Relaxed structures: Ge0.875Sn0.125/Si0.71875Ge0.1875Sn0.09375 on Ge0.9Sn0.1(001)

Each layer is strained to the substrate's lattice, and an alloy is one quasirandom cell.

Bulk Si0.71875Ge0.1875Sn0.09375, strained in its (001) plane (6 Ge, 23 Si and 3 Sn atoms), relaxed in r2SCAN+rVV10:
32
Lattice="8.1162 0 0 0 8.1162 0 0 0 10.8754" pbc="T T T"
Si 4.105 0.001 0.73
Si 4.037 4.052 0.711
Sn 0.031 4.161 0.746
Si 8.067 8.015 0.781
Si 6.074 0.007 2.066
Ge 5.969 4.038 2.149
Ge 2.042 8.091 2.084
Si 2.158 4.069 2.172
Si 6.071 1.967 3.426
Si 2.048 2.036 3.454
Si 2.066 6.069 3.481
Ge 6.053 6.144 3.452
Si 8.093 2.016 4.735
Si 4.082 1.992 4.762
Si 0.005 6.097 4.766
Si 4.052 6.115 4.788
Si 4.173 4.07 6.005
Si 7.994 4.05 6.021
Si 0.001 0.008 6.105
Si 4.057 8.099 6.092
Si 2.063 0.012 7.397
Sn 2.035 4.055 7.432
Si 6.07 4.08 7.426
Si 6.053 8.109 7.407
Si 5.977 2.022 8.682
Si 2.148 1.888 8.784
Si 6.089 6.117 8.78
Ge 2.016 6.235 8.88
Sn 8.099 1.901 10.105
Si 8.065 6.23 10.143
Ge 4.081 2.004 10.208
Ge 4.1 6.109 10.238

A superlattice of the two layers (52 Ge, 35 Si and 9 Sn atoms), relaxed in r2SCAN:
96
Lattice="8.1162 0 0 0 8.1162 0 0 0 33.6742" pbc="T T T"
Ge 4.071 4.033 0.723
Ge 8.109 4.068 0.671
Ge 0.015 8.083 0.681
Ge 4.055 0.004 0.784
Ge 2.012 4.062 2.079
Ge 6.111 4.057 2.138
Ge 2.004 8.092 2.147
Ge 6.124 8.097 2.143
Ge 1.937 2.049 3.456
Ge 6.19 2.019 3.529
Ge 2.035 6.046 3.55
Ge 6.089 6.077 3.588
Ge 0.049 2.044 4.983
Sn 4.022 2.036 4.978
Ge 0.024 6.059 4.97
Ge 4.04 6.054 5.018
Ge 0.103 8.099 6.344
Ge 0.024 4.065 6.426
Ge 4.045 4.115 6.54
Ge 3.94 8.031 6.458
Sn 6.115 0.049 7.854
Ge 6.13 4.025 7.857
Ge 1.995 4.087 7.933
Ge 1.984 8.075 7.93
Ge 1.941 2.029 9.302
Ge 6.187 2.131 9.375
Ge 2.001 6.077 9.422
Sn 6.094 6.004 9.509
Sn 4.044 2.065 10.845
Ge 0.025 2.053 10.859
Ge 0.103 6.074 10.957
Ge 3.939 6.056 10.952
Ge 0.016 0.003 12.304
Ge 0.046 4.063 12.345
Ge 4.041 8.053 12.345
Ge 4.007 4.124 12.448
Ge 2.03 8.11 13.743
Ge 6.084 8.083 13.72
Ge 1.992 4.07 13.85
Ge 6.117 4.094 13.76
Ge 1.967 1.993 15.148
Ge 6.139 2.013 15.099
Ge 2.024 6.13 15.231
Ge 6.085 6.108 15.218
Ge 8.105 1.91 16.553
Ge 8.111 6.212 16.607
Sn 4.058 2.036 16.682
Ge 4.053 6.097 16.691
Si 8.092 0.016 18.04
Sn 0.025 4.047 18.047
Si 4.075 8.035 18.129
Si 4.025 4.154 18.152
Si 6.099 0.017 19.385
Ge 5.993 4.054 19.52
Ge 2.01 8.111 19.452
Si 2.119 4.079 19.551
Si 2.051 2.047 20.834
Si 6.065 1.967 20.779
Ge 6.105 6.166 20.807
Si 2.018 6.084 20.851
Si 4.085 1.995 22.135
Si 8.087 2.018 22.104
Si 4.057 6.129 22.115
Si 0.005 6.109 22.173
Si 7.991 4.05 23.402
Si 4.176 4.086 23.362
Si 0 0.02 23.494
Si 4.059 8.097 23.458
Si 2.067 0.014 24.778
Sn 2.041 4.056 24.806
Si 6.066 4.085 24.801
Si 6.051 8.112 24.788
Si 5.976 2.025 26.061
Si 2.151 1.889 26.168
Si 6.091 6.118 26.163
Ge 2.016 6.237 26.266
Sn 8.096 1.901 27.496
Si 8.062 6.229 27.536
Ge 4.086 2 27.592
Ge 4.106 6.108 27.625
Si 4.116 0.002 28.997
Si 4.042 4.045 28.967
Sn 0.035 4.161 29.022
Si 8.059 8.012 29.059
Ge 2.052 8.086 30.34
Si 6.068 0 30.37
Ge 5.962 4.027 30.418
Si 2.175 4.064 30.436
Si 2.057 2.025 31.712
Si 6.072 1.977 31.729
Si 2.091 6.068 31.742
Ge 6.036 6.114 31.749
Si 0.007 2.019 33.005
Si 0.028 6.073 32.987
Si 4.063 1.989 33.05
Si 4.039 6.104 33.119
